Relaxed structures: Fm-3m PbSe(100) on Fm-3m Li2S(110)

6 cells of PbSe(100) on 5 of Li2S(110), with [01-3] along [1-11]; the film is strained by +3.0% and −2.9% in the plane and +0.2% along its normal. The learned potential PET-MAD placed the film on the substrate, for up to three pairs of terminations. DFT then relaxed up to 6 Å on each side of the interface, with the rest of the substrate held and the rest of the film rigid, and the same atoms of each slab alone.

The interface (90 Li, 48 Pb, 45 S and 48 Se atoms), relaxed in r2SCAN+rVV10:
231
Lattice="-8.0042 5.6598 0 -4.0021 -11.3196 0 0 0 53.76" pbc="T T F"
S -12.002 -5.659 6.791
S -8 -5.659 6.791
S -3.998 -5.66 6.791
S -8 0 6.791
S -3.998 0 6.791
Li -10.003 -6.925 6.856
Li -6.001 -6.925 6.856
Li -10.003 -4.396 6.862
Li -6.001 -4.396 6.862
Li -1.999 -4.396 6.862
Li -10.003 -1.265 6.856
Li -6.001 -1.265 6.856
Li -1.998 -1.265 6.856
Li -6.001 1.264 6.862
Li -1.999 1.264 6.862
S -6.002 -8.489 8.721
S -10.004 -2.829 8.721
S -6.002 -2.829 8.721
S -2 -2.829 8.721
S -6.002 2.831 8.721
Li -4.002 -9.921 8.763
Li -8.004 -7.057 8.764
Li -4.002 -7.057 8.764
Li -8.004 -4.261 8.763
Li -4.002 -4.261 8.763
Li -8.004 -1.398 8.764
Li -4.002 -1.398 8.764
Li -8.004 1.399 8.763
Li -4.002 1.399 8.763
Li -8.004 4.262 8.764
Li -10.003 -7.072 10.751
Li -6.001 -7.072 10.751
S -8.003 -5.66 10.769
S -4.001 -5.66 10.769
Li -10.005 -4.247 10.752
Li -6.003 -4.247 10.752
Li -2.001 -4.247 10.752
Li -10.003 -1.412 10.751
Li -6.001 -1.412 10.751
Li -1.999 -1.412 10.751
S -8.003 0 10.769
S -4.001 0 10.769
Li -6.003 1.413 10.752
Li -2.001 1.413 10.752
S -8.003 5.66 10.769
Li -4.002 -9.905 12.743
S -6.003 -8.49 12.743
Li -8.004 -7.075 12.743
Li -4.002 -7.075 12.743
Li -8.004 -4.245 12.743
Li -4.002 -4.245 12.743
S -10.005 -2.83 12.743
S -6.003 -2.83 12.743
S -2.001 -2.83 12.743
Li -8.004 -1.415 12.743
Li -4.002 -1.415 12.743
Li -8.004 1.415 12.743
Li -4.002 1.415 12.743
S -6.003 2.83 12.743
Li -8.004 4.245 12.743
Li -6.003 -7.075 14.744
S -8.004 -5.66 14.744
S -4.002 -5.66 14.744
Li -10.005 -4.245 14.744
Li -6.003 -4.245 14.744
Li -2.001 -4.245 14.744
Li -10.005 -1.415 14.744
Li -6.003 -1.415 14.744
Li -2.001 -1.415 14.744
S -8.004 0 14.744
S -4.002 0 14.744
S 0 0 14.744
Li -6.003 1.415 14.744
Li -2.001 1.415 14.744
Li -6.003 4.245 14.744
Li -4.002 -9.905 16.745
S -6.003 -8.49 16.745
Li -8.004 -7.075 16.745
Li -4.002 -7.075 16.745
Li -8.004 -4.245 16.745
Li -4.002 -4.245 16.745
S -10.005 -2.83 16.745
S -6.003 -2.83 16.745
S -2.001 -2.83 16.745
Li -8.004 -1.415 16.745
Li -4.002 -1.415 16.745
Li -8.004 1.415 16.745
Li -4.002 1.415 16.745
S -6.003 2.83 16.745
Li -8.004 4.245 16.745
Li -6.003 -9.903 18.748
Li -9.998 -7.067 18.75
S -8.002 -5.662 18.742
S -4.005 -5.67 18.731
Li -2.008 -4.249 18.727
Li -10.002 -1.415 18.731
Li -6 -1.417 18.745
Li -1.997 -1.401 18.739
S -7.998 0.003 18.701
S -4.002 0.006 18.726
Li -5.99 1.42 18.741
S -4.001 -11.313 18.751
Li -6.014 -7.077 18.758
Li -10.001 -4.254 18.752
Li -6.008 -4.25 18.757
Li -3.948 -7.091 20.706
Li -3.976 -4.238 20.717
S -1.997 -2.807 20.725
Li -4.031 -1.461 20.699
Li -8 -1.403 20.676
Li -3.981 1.38 20.727
Li -8.029 1.45 20.65
Li -4.039 -9.901 20.759
S -6.019 -8.497 20.84
Li -8.018 -7.032 20.77
Li -7.977 -4.228 20.758
S -10.003 -2.856 20.765
S -6.006 -2.853 20.796
S -5.975 2.868 20.801
Li -7.997 4.234 20.753
Li -6 1.197 22.441
Li -5.925 -6.857 22.55
S -3.875 -5.65 22.634
Li -9.949 -1.343 22.63
S -4.099 -0.17 22.644
S -8.033 0.065 22.553
S -7.937 -5.542 22.724
Li -1.906 -4.224 22.676
Li -6.177 -1.35 22.723
S -0.051 -0.022 22.703
Li -10.114 -4.258 22.766
Li -2.014 -1.44 22.76
Li -9.908 -6.946 22.915
Li -5.856 -4.305 22.882
Li -2.171 1.266 22.869
Se -1.386 -2.869 25.243
Se -3.131 -8.571 25.293
Pb -2.652 -5.628 25.455
Pb -0.287 0.013 25.54
Pb -6.688 1.689 25.515
Pb -8.375 -3.965 25.615
Pb -4.321 -1.66 25.609
Se -3.072 1.08 25.641
Pb -6.525 -7.412 25.658
Se -9.367 -6.805 25.672
Se -5.31 -4.54 25.66
Se -7.22 -1.139 25.663
Se -6.402 1.806 28.431
Pb -3.29 -8.502 28.475
Se -6.279 -7.465 28.519
Se -2.34 -5.668 28.534
Pb -7.374 -1.011 28.549
Pb -9.435 -6.669 28.6
Pb -5.304 -4.642 28.587
Se -8.372 -3.86 28.585
Pb -1.368 -2.832 28.555
Se -4.262 -1.809 28.587
Pb -3.269 1.002 28.552
Se -0.322 -0.01 28.674
Se -3.32 -8.496 31.681
Pb -6.322 -7.552 31.681
Se -9.323 -6.609 31.681
Pb -2.32 -5.666 31.681
Se -5.321 -4.722 31.681
Pb -8.323 -3.779 31.681
Se -1.319 -2.836 31.681
Pb -4.321 -1.892 31.681
Se -7.322 -0.949 31.681
Pb -0.319 -0.006 31.681
Se -3.32 0.937 31.681
Pb -6.322 1.881 31.681
Pb -3.32 -8.496 34.761
Se -6.322 -7.552 34.761
Pb -9.323 -6.609 34.761
Se -2.32 -5.666 34.761
Pb -5.321 -4.722 34.761
Se -8.323 -3.779 34.761
Pb -1.319 -2.836 34.761
Se -4.321 -1.892 34.761
Pb -7.322 -0.949 34.761
Se -0.319 -0.006 34.761
Pb -3.32 0.937 34.761
Se -6.322 1.881 34.761
Se -3.32 -8.496 37.841
Pb -6.322 -7.552 37.841
Se -9.323 -6.609 37.841
Pb -2.32 -5.666 37.841
Se -5.321 -4.722 37.841
Pb -8.323 -3.779 37.841
Se -1.319 -2.836 37.841
Pb -4.321 -1.892 37.841
Se -7.322 -0.949 37.841
Pb -0.319 -0.006 37.841
Se -3.32 0.937 37.841
Pb -6.322 1.881 37.841
Pb -3.32 -8.496 40.921
Se -6.322 -7.552 40.921
Pb -9.323 -6.609 40.921
Se -2.32 -5.666 40.921
Pb -5.321 -4.722 40.921
Se -8.323 -3.779 40.921
Pb -1.319 -2.836 40.921
Se -4.321 -1.892 40.921
Pb -7.322 -0.949 40.921
Se -0.319 -0.006 40.921
Pb -3.32 0.937 40.921
Se -6.322 1.881 40.921
Se -3.317 -8.498 44.113
Pb -6.316 -7.556 44.124
Se -9.32 -6.611 44.113
Pb -2.314 -5.669 44.124
Se -5.318 -4.725 44.113
Pb -8.318 -3.783 44.124
Se -1.316 -2.838 44.113
Pb -4.315 -1.896 44.124
Se -7.319 -0.952 44.113
Pb -0.313 -0.009 44.124
Se -3.317 0.935 44.113
Pb -6.316 1.877 44.124
Pb -3.329 -8.501 46.997
Se -6.306 -7.56 47.024
Pb -9.332 -6.615 46.997
Se -2.304 -5.674 47.024
Pb -5.33 -4.728 46.997
Se -8.307 -3.787 47.024
Pb -1.328 -2.842 46.997
Se -4.305 -1.9 47.024
Pb -7.331 -0.955 46.997
Se -0.303 -0.014 47.024
Pb -3.329 0.932 46.997
Se -6.307 1.873 47.024

The strained slab of Fm-3m PbSe(100) alone (48 Pb and 48 Se atoms), relaxed in r2SCAN+rVV10:
96
Lattice="-8.0042 5.6598 0 -4.0021 -11.3196 0 0 0 34.56" pbc="T T F"
Se -3.253 -8.507 6.548
Se -9.257 -6.621 6.549
Se -5.254 -4.732 6.549
Se -1.253 -2.847 6.549
Se -7.256 -0.961 6.548
Se -3.253 0.928 6.548
Pb -6.444 -7.526 6.606
Pb -2.443 -5.643 6.606
Pb -8.446 -3.756 6.606
Pb -4.443 -1.867 6.606
Pb -0.443 0.017 6.607
Pb -6.446 1.904 6.605
Pb -3.345 -8.486 9.484
Se -6.298 -7.551 9.51
Pb -9.349 -6.599 9.484
Se -2.296 -5.665 9.51
Pb -5.346 -4.71 9.484
Se -8.299 -3.779 9.511
Pb -1.345 -2.825 9.484
Se -4.297 -1.89 9.511
Pb -7.348 -0.94 9.484
Se -0.295 -0.005 9.511
Pb -3.346 0.949 9.483
Se -6.299 1.881 9.51
Se -3.339 -8.482 12.661
Pb -6.341 -7.539 12.661
Se -9.342 -6.596 12.661
Pb -2.339 -5.653 12.661
Se -5.34 -4.709 12.661
Pb -8.342 -3.766 12.661
Se -1.338 -2.823 12.661
Pb -4.34 -1.879 12.661
Se -7.341 -0.936 12.661
Pb -0.338 0.007 12.661
Se -3.339 0.951 12.661
Pb -6.341 1.894 12.661
Pb -3.339 -8.482 15.741
Se -6.341 -7.539 15.741
Pb -9.342 -6.596 15.741
Se -2.339 -5.653 15.741
Pb -5.34 -4.709 15.741
Se -8.342 -3.766 15.741
Pb -1.338 -2.823 15.741
Se -4.34 -1.879 15.741
Pb -7.341 -0.936 15.741
Se -0.338 0.007 15.741
Pb -3.339 0.951 15.741
Se -6.341 1.894 15.741
Se -3.339 -8.482 18.821
Pb -6.341 -7.539 18.821
Se -9.342 -6.596 18.821
Pb -2.339 -5.653 18.821
Se -5.34 -4.709 18.821
Pb -8.342 -3.766 18.821
Se -1.338 -2.823 18.821
Pb -4.34 -1.879 18.821
Se -7.341 -0.936 18.821
Pb -0.338 0.007 18.821
Se -3.339 0.951 18.821
Pb -6.341 1.894 18.821
Pb -3.339 -8.482 21.901
Se -6.341 -7.539 21.901
Pb -9.342 -6.596 21.901
Se -2.339 -5.653 21.901
Pb -5.34 -4.709 21.901
Se -8.342 -3.766 21.901
Pb -1.338 -2.823 21.901
Se -4.34 -1.879 21.901
Pb -7.341 -0.936 21.901
Se -0.338 0.007 21.901
Pb -3.339 0.951 21.901
Se -6.341 1.894 21.901
Se -3.336 -8.485 25.094
Pb -6.336 -7.543 25.104
Se -9.339 -6.598 25.094
Pb -2.334 -5.656 25.104
Se -5.337 -4.712 25.094
Pb -8.337 -3.769 25.104
Se -1.335 -2.825 25.094
Pb -4.335 -1.883 25.104
Se -7.338 -0.939 25.094
Pb -0.333 0.004 25.104
Se -3.336 0.948 25.094
Pb -6.336 1.89 25.104
Pb -3.348 -8.488 27.978
Se -6.326 -7.547 28.005
Pb -9.351 -6.602 27.978
Se -2.324 -5.661 28.005
Pb -5.349 -4.715 27.978
Se -8.327 -3.774 28.005
Pb -1.347 -2.829 27.978
Se -4.325 -1.887 28.005
Pb -7.35 -0.942 27.978
Se -0.323 -0.001 28.005
Pb -3.348 0.945 27.978
Se -6.326 1.886 28.005
